Relaxed structures: PdS2 on BiOBr

In the stack, the two sheets are strained by up to about 3% to share a cell.

The stack (Bi20Br20O20Pd10S20), relaxed in r2SCAN+rVV10:
90
Lattice="12.2334 0 0 0.1052 12.3116 0 0 0 24.291" pbc="T T F"
Br 10.404 0.616 6.987
Br 6.743 1.847 6.987
Br 3.085 3.078 6.987
Br 11.66 4.309 6.987
Br 7.999 5.54 6.987
Br 4.338 6.772 6.988
Br 0.681 8.003 6.987
Br 9.255 9.233 6.987
Br 5.593 10.464 6.987
Br 1.936 11.695 6.988
Bi 4.287 0.616 8.587
Bi 0.626 1.845 8.588
Bi 9.202 3.077 8.588
Bi 5.543 4.31 8.588
Bi 1.883 5.54 8.587
Bi 10.456 6.77 8.587
Bi 6.796 8.002 8.588
Bi 3.138 9.233 8.588
Bi 11.712 10.465 8.588
Bi 8.052 11.697 8.587
O 0.004 -0.001 9.839
O 8.57 1.231 9.84
O 4.914 2.462 9.846
O 1.256 3.694 9.846
O 9.832 4.925 9.841
O 6.169 6.155 9.838
O 2.506 7.386 9.845
O 11.087 8.618 9.845
O 7.423 9.85 9.843
O 3.766 11.081 9.845
O 6.115 0 9.857
O 2.459 1.233 9.859
O 11.032 2.465 9.853
O 7.372 3.691 9.854
O 3.71 4.921 9.858
O 0.054 6.157 9.859
O 8.629 7.388 9.852
O 4.964 8.62 9.856
O 1.31 9.848 9.861
O 9.882 11.077 9.851
Bi 10.406 0.615 11.114
Bi 6.744 1.847 11.108
Bi 3.085 3.078 11.111
Bi 11.659 4.308 11.11
Bi 7.997 5.54 11.11
Bi 4.34 6.772 11.117
Bi 0.683 8.001 11.11
Bi 9.255 9.234 11.105
Bi 5.592 10.466 11.11
Bi 1.934 11.695 11.114
Br 4.286 0.618 12.748
Br 0.603 1.843 12.693
Br 9.204 3.066 12.694
Br 5.564 4.326 12.703
Br 1.886 5.534 12.741
Br 10.441 6.778 12.723
Br 6.784 7.986 12.665
Br 3.144 9.225 12.73
Br 11.717 10.491 12.699
Br 8.068 11.688 12.702
S 9.329 1.112 15.993
S 1.798 1.836 16.034
S 4.445 3.569 16.03
S 9.143 4.309 16.004
S 11.817 6.043 16.009
S 4.279 6.756 15.986
S 6.954 8.511 16.046
S 11.634 9.208 16.03
S 2.063 10.968 15.994
S 6.758 11.686 16.022
Pd 0.306 0.172 16.632
Pd 7.67 2.632 16.624
Pd 11.352 3.864 16.626
Pd 2.796 5.096 16.633
Pd 6.48 6.325 16.636
Pd 1.607 8.786 16.631
Pd 5.284 10.021 16.64
Pd 8.97 11.249 16.635
Pd 3.992 1.397 16.653
Pd 10.155 7.554 16.651
S 6.196 0.974 17.285
S 10.885 1.689 17.266
S 1.316 3.438 17.285
S 6.021 4.15 17.27
S 8.679 5.892 17.288
S 1.147 6.613 17.275
S 3.811 8.35 17.258
S 8.515 9.081 17.309
S 11.171 10.823 17.272
S 3.625 11.531 17.268
